Relaxed surfaces of Bi4O21In6Ga4Sc2 (Cm)

Miller indices refer to the conventional cell with roughly a = 5.7 Å, b = 9.8 Å, c = 18.6 Å, beta = 97.3°. A slab's termination, or an adsorbate's site, needn't be the most stable one. Unless it was free, the lattice is the bulk crystal's, which may come from another functional.

A (001) slab (8 Bi, 8 Ga, 12 In, 42 O and 4 Sc atoms), relaxed in r2SCAN with the first 44 atoms held:
74
Lattice="5.7625 0 0 0 9.7726 0 0 0 33.3632" pbc="T T F"
O 1.877 0 11.962
O 4.85 1.545 12.037
O 1.969 3.342 12.037
O 4.759 4.886 11.962
O 1.969 6.431 12.037
O 4.85 8.228 12.037
Bi 5.653 0 13.754
Bi 2.772 4.886 13.754
O 3.929 0 15.154
O 1.048 4.886 15.154
O 0.57 1.491 15.474
O 3.451 3.396 15.474
O 3.451 6.377 15.474
O 0.57 8.282 15.474
Sc 4.353 1.641 16.366
Sc 1.472 3.245 16.366
Sc 1.472 6.528 16.366
Sc 4.353 8.131 16.366
Ga 1.319 0 16.648
Ga 4.2 4.886 16.648
O 2.432 1.465 17.304
O 5.313 3.421 17.304
O 5.313 6.352 17.304
O 2.432 8.307 17.304
O 5.35 0 17.458
O 2.468 4.886 17.458
O 4.329 1.666 19.216
O 1.448 3.221 19.216
O 1.448 6.552 19.216
O 4.329 8.107 19.216
Ga 2.433 1.613 19.324
Ga 5.314 3.273 19.324
Ga 5.314 6.499 19.324
Ga 2.433 8.16 19.324
O 1.453 0 19.366
Ga 5.294 0 19.368
Ga 2.412 4.886 19.368
O 4.334 4.886 19.366
O 5.295 0 21.279
O 2.458 1.65 21.279
O 5.34 3.236 21.279
O 2.414 4.886 21.279
O 5.34 6.536 21.279
O 2.458 8.123 21.279
Bi 0.028 3.286 7.709
Bi 2.695 4.886 7.672
Bi 0.028 6.486 7.709
O 5.757 0 9.747
O 2.831 4.886 9.747
O 2.885 1.727 9.834
O 0.008 3.298 9.8
O 0.008 6.475 9.8
O 2.885 8.046 9.834
In 3.834 0 10.703
In 1.002 1.558 10.851
In 1.002 8.215 10.851
In 3.845 3.158 11.013
In 0.918 4.886 11.03
In 3.845 6.614 11.013
In 1.484 0 22.205
In 4.332 1.693 22.355
In 1.492 3.319 22.432
In 1.492 6.454 22.432
In 4.332 8.08 22.355
In 4.359 4.886 22.53
O 0.52 1.557 23.444
O 3.379 3.213 23.432
O 3.379 6.559 23.432
O 0.52 8.216 23.444
O 3.369 0 23.487
O 0.506 4.886 23.458
Bi 0.579 1.55 25.581
Bi 0.579 8.223 25.581
Bi 3.222 0 25.653

A (001) slab (8 Bi, 8 Ga, 12 In, 42 O and 4 Sc atoms), relaxed in r2SCAN with the first 36 atoms held:
74
Lattice="5.6725 0 0 -0.1813 9.9276 0 0 0 31.6009" pbc="T T F"
O 1.913 0.036 12.912
O 1.789 3.307 12.912
O 4.658 5 12.912
O 4.534 8.271 12.912
Ga 3.798 0.004 13.02
Ga 0.904 1.643 13.02
Ga 0.871 4.968 13.02
Ga 3.65 6.606 13.02
O 4.689 1.667 13.061
Ga 3.713 3.323 13.064
O 1.763 6.631 13.061
Ga 0.786 8.287 13.064
O 0.949 1.639 14.975
O 3.714 3.322 14.975
O 0.852 4.927 14.975
O 3.694 6.603 14.975
O 0.787 8.286 14.975
O 3.597 9.891 14.975
In 4.706 1.64 16.041
In 1.779 6.603 16.041
In 1.83 3.304 16.094
In 4.641 4.961 16.094
In 4.576 8.267 16.094
In 1.714 9.925 16.094
O 5.67 0.005 17.141
O 2.743 4.969 17.141
O 2.824 1.657 17.155
O 5.601 3.295 17.155
O -0.103 6.621 17.155
O 2.674 8.259 17.155
Bi 0 -0.001 19.609
Bi 2.808 1.648 19.564
Bi -0.056 3.305 19.564
Bi 2.746 4.963 19.609
Bi -0.119 6.612 19.564
Bi 2.69 8.268 19.564
Bi 1.487 9.026 7.255
Bi 3.802 2.789 7.634
O 2.997 4.392 8.816
O 0.146 9.613 8.899
O 5.444 3.075 9.115
O 2.593 8.226 9.063
O 2.997 1.675 9.236
O -0.033 6.593 9.233
Sc 4.608 8.236 9.889
Sc 4.634 5.012 10.071
Sc 1.826 3.315 10.189
Ga 1.636 6.762 10.2
Sc 1.735 9.903 10.226
Ga 4.657 1.755 10.424
O 3.444 6.539 10.896
O 3.955 0.062 11.001
O 0.811 1.608 11.03
O 0.971 5.004 10.977
O 0.828 8.244 11.124
O 3.746 3.273 11.163
O 5.666 0.006 21.716
O 2.8 1.658 21.694
O 5.608 3.314 21.694
O 2.739 4.97 21.716
O 5.545 6.622 21.695
O 2.681 8.278 21.695
In 1.878 0.024 23.071
In 4.679 1.681 23.068
In 1.812 3.33 23.071
In 4.623 4.988 23.071
In 1.752 6.645 23.068
In 4.557 8.294 23.071
O 3.775 0.01 23.882
O 0.906 1.663 23.882
O 3.713 3.32 23.88
O 0.848 4.974 23.882
O 3.651 6.627 23.882
O 0.786 8.284 23.88

A (13-2) slab (16 Bi, 16 Ga, 24 In, 84 O and 8 Sc atoms), relaxed in r2SCAN with the first 51 atoms held:
148
Lattice="9.9292 0 0 -1.9629 18.9605 0 0 0 26.6764" pbc="T T F"
O 2.942 10.855 11.296
O -0.243 17.246 11.519
O 3.049 17.234 11.531
O 6.361 17.253 11.547
O 4.692 12.893 11.579
O 7.965 12.908 11.641
O 1.369 13.046 11.577
In 8.331 4.431 11.957
In 1.772 4.464 11.96
In 5.062 4.472 11.995
Bi 0.008 7.413 12.163
Ga 1.252 10.39 12.159
Sc 4.701 10.131 12.288
Sc 7.998 10.137 12.309
O 1.432 15.363 12.998
O 4.713 15.353 12.959
O 8.072 15.354 12.963
O 3.433 3.589 13.135
O 0.094 3.555 13.156
O 6.718 3.599 13.178
O -0.134 9.471 13.34
Ga 1.428 13.454 13.419
Ga 4.712 13.497 13.412
Ga 8.032 13.46 13.446
O 1.738 5.904 13.538
O 8.478 5.97 13.493
O 5.086 6.005 13.635
O 6.35 9.528 13.573
In 6.413 16.618 13.639
In -0.216 16.667 13.618
In 3.091 16.668 13.623
Bi 0.104 1.346 13.702
Bi 3.42 1.302 13.714
Bi 6.728 1.303 13.717
O 3.524 9.245 13.761
O 1.5 11.461 13.774
O 4.761 11.649 13.893
O 7.958 11.528 14.05
O -0.221 13.566 14.334
O 6.385 13.72 14.332
O 1.448 17.926 14.302
O 4.774 17.92 14.274
O 8.065 17.908 14.285
O 3.053 13.582 14.396
In 0.149 5.146 14.75
In 3.418 5.104 14.712
In 6.789 5.137 14.715
Bi 5.025 8.086 14.918
Ga 6.268 11.064 14.913
Sc -0.212 10.805 15.042
Sc 3.085 10.81 15.064
O 4.597 13.789 7.221
O 1.268 13.7 7.322
O 7.927 13.694 7.322
O 1.659 3.866 7.996
O 8.216 4.242 8.002
Ga 4.556 12.159 8.015
Ga 1.285 12.049 8.104
Ga 7.856 12.064 8.146
In 2.992 14.95 8.136
In -0.318 14.979 8.079
In 6.305 14.965 8.113
O 4.638 10.359 8.237
O 4.886 4.798 8.305
O 1.27 10.241 8.364
O 7.71 10.229 8.58
O 1.36 16.184 8.611
O 4.671 16.199 8.612
O 7.975 16.209 8.57
O 3.036 7.609 8.766
O -0.405 12.176 8.999
O 2.942 12.358 8.963
O 6.194 12.407 8.97
In -0.024 3.991 9.074
In 3.28 3.742 9.156
In 6.636 3.904 9.161
Bi 4.732 6.68 9.429
Sc 2.907 9.389 9.463
Ga 6.031 10.04 9.479
Sc -0.348 9.755 9.639
O 5.007 2.83 10.248
O -0.312 14.677 10.249
O 3.062 14.658 10.312
O 6.369 14.7 10.31
O 8.389 2.869 10.449
O 4.826 8.984 10.504
O 1.812 2.874 10.581
Bi 4.955 0.62 10.834
O 3.518 5.336 10.753
O 1.26 8.913 10.829
Ga 3.02 12.766 10.779
Ga -0.315 12.888 10.769
Ga 6.338 12.862 10.782
In 1.395 15.966 10.797
In 4.702 16.018 10.779
In 8.006 16.052 10.773
Bi 1.694 0.683 10.906
Bi 8.29 0.701 10.895
O 6.655 5.204 10.851
O 0.086 5.333 10.863
O 8.454 8.625 10.981
O 6.424 10.894 11.129
O -0.287 11.027 11.233
O -0.172 16.085 15.816
O 3.14 16.097 15.823
O 5.082 4.145 15.918
O 1.782 4.241 15.928
O 8.438 4.249 15.866
O 6.406 16.102 15.857
O 1.414 9.879 16.037
O 4.963 10.141 16.078
Ga -0.208 14.211 16.183
Ga 3.177 14.24 16.212
Ga 6.507 14.197 16.191
O 3.556 6.621 16.319
O 6.735 6.55 16.385
O 6.693 12.117 16.351
O -0.087 12.292 16.436
In 1.429 17.475 16.419
In 4.74 17.503 16.399
In 8.046 17.452 16.394
O 0.155 6.683 16.515
Bi 8.301 1.916 16.605
O 8.618 9.985 16.717
Bi 1.556 1.922 16.816
O 3.066 11.876 16.947
Bi 4.919 1.975 16.98
O 4.828 13.87 16.961
O 1.539 14.111 17.135
O 8.111 14.109 17.146
O -0.259 18.565 17.109
O 6.392 18.607 17.069
O 3.068 18.537 17.16
In 1.839 5.741 17.446
In 5.151 5.617 17.468
In 8.445 5.683 17.462
Sc 5.108 11.755 17.534
Ga 1.394 12.222 17.556
Bi 0.352 9.187 17.676
Sc 8.141 11.831 17.759
O 6.832 4.93 18.654
O 0.21 4.965 18.661
O 3.482 5.167 18.707
O 0.443 11.148 18.705
O 6.529 11.577 18.82
Bi 6.906 2.879 19.323
Bi 0.432 3.008 19.501
Bi 3.607 3.206 19.629

A (110) slab (12 Bi, 12 Ga, 18 In, 63 O and 6 Sc atoms), relaxed in r2SCAN with the first 46 atoms held:
111
Lattice="5.6725 0 0 -1.2058 18.5311 0 0 0 29.5952" pbc="T T F"
O 2.498 9.598 11.793
Ga 2.625 11.614 11.942
O 0.738 11.658 11.922
O 2.67 13.557 12.161
In 0.754 14.617 12.278
O 4.545 15.726 12.383
Bi -1.144 18.119 12.658
O 0.043 1.931 12.932
In 1.934 3.027 13.004
O 3.794 4.138 13.242
Sc 3.625 8.493 13.245
O -0.027 9.434 13.273
O 3.634 11.33 13.527
O 1.996 7.237 13.577
Ga -0.154 11.434 13.571
O -0.173 13.372 13.827
In 3.617 14.488 13.916
O 1.718 15.529 14.024
Bi 1.722 17.982 14.302
O 2.921 1.714 14.543
In 4.848 2.871 14.692
O 1.133 3.965 14.801
Bi 2.871 5.682 14.898
O 4.5 7.41 14.917
Sc 0.797 8.309 14.902
O 2.717 9.392 15.048
O 0.764 11.143 15.209
Ga 2.689 11.296 15.21
O 2.689 13.194 15.422
In 0.806 14.305 15.564
O 4.577 15.359 15.689
Bi -1.08 17.754 15.946
O 0.147 1.568 16.196
In 2.006 2.686 16.357
O 3.881 3.712 16.402
O 1.932 7.243 16.422
Ga 3.597 8.422 16.441
O -0.248 9.05 16.726
Ga -0.12 11.067 16.875
O 3.665 11.11 16.856
O -0.076 13.009 17.094
In 3.681 14.069 17.212
O 1.799 15.178 17.317
Bi 1.783 17.571 17.592
O 2.97 1.383 17.866
In 4.861 2.479 17.938
O 1.483 16.36 7.497
Bi 1.539 18.425 7.534
O 2.98 2.445 8.042
In 4.726 3.385 8.293
O 0.65 4.645 8.371
O 2.626 10.023 8.485
O 4.82 7.878 8.678
Sc 0.649 9.324 8.702
O 0.528 11.533 8.658
Ga 2.354 11.867 8.827
O 2.45 13.704 8.848
In 0.812 15.087 8.935
Bi 4.468 18.267 9.117
O 4.615 16.069 9.205
O 0.078 2.119 9.669
In 1.92 3.364 9.663
O 3.853 4.518 9.932
Bi -0.084 6.194 9.964
O 1.55 7.988 10.031
Sc 3.51 8.831 9.976
O 3.511 11.742 10.339
Ga -0.286 11.86 10.301
O -0.341 9.893 10.357
O -0.187 13.756 10.436
In 3.565 14.751 10.493
O 1.734 15.898 10.747
Bi 1.672 18.306 10.824
O 2.906 2.075 11.266
In 4.757 3.203 11.441
O 0.965 4.212 11.427
O 4.655 7.703 11.563
Ga 0.672 8.876 11.613
Sc 0.903 7.908 18.12
O 1.06 3.513 18.169
O 2.897 8.881 18.185
O 0.87 10.861 18.448
O 4.936 6.699 18.505
Ga 2.738 10.855 18.452
O 2.716 12.818 18.708
In 0.853 13.943 18.91
O 4.615 14.967 19.009
O 0.218 1.048 19.408
Bi -1.014 17.263 19.401
In 2.08 2.266 19.709
O 3.988 3.412 19.699
O 1.893 6.822 19.744
Bi 0.178 5.15 19.848
O 0.014 8.891 19.83
Sc 3.835 7.804 19.889
O 3.659 10.602 20.057
Ga -0.116 10.79 20.133
O -0.146 12.71 20.34
In 3.599 13.524 20.529
O 1.967 14.869 20.545
Bi 1.927 17.088 20.98
O 3.194 0.953 21.067
In 4.902 2.024 21.064
Ga 0.993 7.892 21.104
O 0.877 3.155 21.253
O 5.198 6.788 21.32
O 2.601 8.65 21.598
Ga 2.55 10.525 21.618
O 0.713 10.651 21.785
O 2.874 12.281 22.095
In 0.729 12.895 22.601

A (010) slab (12 Bi, 12 Ga, 18 In, 63 O and 6 Sc atoms), relaxed in r2SCAN:
111
Lattice="5.7625 0 0 -2.3739 18.418 0 0 0 28.004" pbc="T T F"
O -0.161 13.605 7.241
Bi 3.17 18.315 7.31
O 3.25 15.883 7.405
O 5.42 2.329 7.483
O -0.307 9.961 7.537
In 1.54 14.765 7.472
In 3.681 3.357 7.636
O 2.044 4.554 7.634
O 1.793 11.434 7.597
Ga -0.043 11.791 7.647
Sc 1.776 9.255 7.879
O 3.465 7.957 7.977
Bi 0.348 18.32 8.79
In -1.369 14.762 8.92
O 0.471 15.88 8.948
In 0.786 3.425 8.991
Ga -1.122 9.069 9.022
O 2.67 2.162 9.1
O 0.76 8.093 9.141
O -1.227 12.011 9.121
O 2.477 13.741 9.11
O 4.548 4.621 9.174
Ga 2.641 11.838 9.203
Bi 2.812 6.252 9.26
O 2.814 9.944 9.468
Bi 3.279 18.337 10.497
O 3.401 15.97 10.612
O -0.171 2.305 10.657
O 1.814 4.403 10.662
O -0.439 9.844 10.693
O -0.389 13.858 10.737
In 1.49 14.919 10.703
In 3.719 3.394 10.804
O 1.504 11.776 10.801
Ga -0.38 11.862 10.781
O 3.301 7.749 10.938
Sc 1.547 8.88 10.93
Bi 0.478 18.352 12.224
In 0.831 3.369 12.327
O 2.465 13.856 12.34
In -1.402 14.943 12.324
O 0.533 16.005 12.345
O 2.756 2.247 12.359
O 4.719 4.482 12.444
Sc 4.331 8.837 12.36
O -1.417 11.856 12.353
Ga 2.459 11.888 12.407
O 0.572 7.963 12.572
O 2.45 9.874 12.59
O -0.16 2.238 14.002
In 3.669 3.403 14.002
O 1.733 4.381 14.002
Bi -0.141 6.265 14.002
O 3.93 7.646 14.002
Ga 1.295 9.188 14.002
O -0.412 10.018 14.002
Ga -0.455 11.933 14.002
O 1.462 11.971 14.002
O -0.454 13.872 14.002
In 1.489 14.888 14.002
O 3.393 15.975 14.002
Bi 3.274 18.391 14.002
O 0.572 7.963 15.432
O 2.45 9.874 15.414
O 2.756 2.247 15.645
O 4.719 4.482 15.56
Sc 4.331 8.837 15.644
Ga 2.459 11.888 15.596
In 0.831 3.369 15.677
O -1.417 11.856 15.651
O 2.465 13.856 15.664
In -1.402 14.943 15.68
O 0.533 16.005 15.659
Bi 0.478 18.352 15.78
O 3.301 7.749 17.066
Sc 1.547 8.88 17.074
In 3.719 3.394 17.2
O 1.504 11.776 17.203
Ga -0.38 11.862 17.223
O -0.171 2.305 17.347
O 1.814 4.403 17.342
O -0.439 9.844 17.311
O -0.389 13.858 17.267
In 1.49 14.919 17.301
O 3.401 15.97 17.392
Bi 3.279 18.337 17.507
O 2.814 9.944 18.536
Bi 2.812 6.252 18.744
O 4.548 4.621 18.83
Ga 2.641 11.838 18.801
O 2.67 2.162 18.904
O 0.76 8.093 18.863
O -1.227 12.011 18.883
O 2.477 13.741 18.894
In 0.786 3.425 19.013
Ga -1.122 9.069 18.982
In -1.369 14.762 19.084
O 0.471 15.88 19.056
Bi 0.348 18.32 19.214
O 3.465 7.957 20.027
Sc 1.776 9.255 20.125
In 3.681 3.357 20.368
O 2.044 4.554 20.37
O 1.793 11.434 20.407
Ga -0.043 11.791 20.357
O 5.42 2.329 20.52
O -0.307 9.961 20.467
In 1.54 14.765 20.532
O 3.25 15.883 20.599
Bi 3.17 18.315 20.694
O -0.161 13.605 20.763

A (001) slab (12 Bi, 12 Ga, 18 In, 63 O and 6 Sc atoms), relaxed in r2SCAN with the first 54 atoms held:
111
Lattice="5.6725 0 0 2.5643 14.8913 0 0 0 33.318" pbc="T T F"
O 1.913 0.036 12.912
O 1.789 3.307 12.912
O 4.658 5 12.912
O 4.534 8.271 12.912
O 1.731 9.963 12.912
O 7.28 13.235 12.912
Ga 3.798 0.004 13.02
Ga 0.904 1.643 13.02
Ga 0.871 4.968 13.02
Ga 3.65 6.606 13.02
Ga 3.616 9.932 13.02
Ga 6.395 11.57 13.02
O 4.689 1.667 13.061
Ga 3.713 3.323 13.064
O 1.763 6.631 13.061
Ga 6.459 8.287 13.064
O 4.508 11.595 13.061
Ga 3.532 13.25 13.064
O 0.949 1.639 14.975
O 3.714 3.322 14.975
O 0.852 4.927 14.975
O 3.694 6.603 14.975
O 6.459 8.286 14.975
O 3.597 9.891 14.975
O 6.44 11.567 14.975
O 3.532 13.249 14.975
O 6.343 14.855 14.975
In 4.706 1.64 16.041
In 1.779 6.603 16.041
In 4.524 11.567 16.041
In 1.83 3.304 16.094
In 4.641 4.961 16.094
In 4.576 8.267 16.094
In 1.714 9.925 16.094
In 7.322 13.231 16.094
In 4.46 14.889 16.094
O 5.67 0.005 17.141
O 2.743 4.969 17.141
O 5.488 9.932 17.141
O 2.824 1.657 17.155
O 5.601 3.295 17.155
O 5.569 6.621 17.155
O 2.674 8.259 17.155
O 2.642 11.585 17.155
O 5.42 13.223 17.155
Bi 0 -0.001 19.609
Bi 2.808 1.648 19.564
Bi 5.617 3.305 19.564
Bi 2.746 4.963 19.609
Bi 5.553 6.612 19.564
Bi 2.69 8.268 19.564
Bi 5.492 9.927 19.609
Bi 2.626 11.576 19.564
Bi 5.435 13.232 19.564
Bi 3.742 3.004 7.575
Bi 3.759 12.975 7.696
O 2.998 4.471 8.856
O 2.889 14.456 8.857
O 2.878 11.65 9.04
O 3.083 1.626 9.077
O 5.5 9.939 9.14
O 5.349 13.075 9.051
O 5.49 3.156 9.176
O 5.625 6.616 9.248
O 2.613 8.214 9.181
Sc 4.536 8.256 9.925
Sc 1.7 9.805 10.017
Sc 4.668 5.061 10.126
Sc 1.788 3.352 10.167
Ga 1.655 6.826 10.176
Ga 4.661 11.339 10.152
Sc 4.502 14.846 10.216
Ga 4.653 1.799 10.337
Sc 7.424 13.186 10.276
O 3.939 0.067 10.978
O 0.814 1.55 10.983
O 0.983 5.009 10.995
O 3.447 6.504 10.974
O 3.631 10.02 11.042
O 6.369 11.602 11.03
O 6.467 8.262 11.122
O 3.609 13.213 11.123
O 3.7 3.22 11.156
O 2.803 1.616 21.789
O 5.615 3.341 21.791
O 2.782 4.997 21.811
O 5.529 13.146 21.838
O 2.595 14.846 21.808
O 5.64 6.709 21.86
O 2.584 8.321 21.932
O 5.42 9.928 21.884
O 2.525 11.533 21.908
In 4.532 8.196 22.903
In 4.457 11.664 22.885
In 7.355 9.927 22.962
In 1.868 0.037 23.138
In 4.657 1.675 23.086
In 1.795 3.291 23.091
In 4.627 4.935 23.14
In 1.801 6.522 23.06
In 7.328 13.318 23.089
O 0.866 1.647 23.978
O 3.679 3.299 23.976
O 6.519 4.977 24.004
O 3.661 6.67 23.99
O 3.533 13.168 23.981
O 6.326 14.863 23.999
O 3.734 9.938 24.173
O 6.262 11.364 24.232
O 6.286 8.563 24.28
Bi 5.351 9.974 25.516
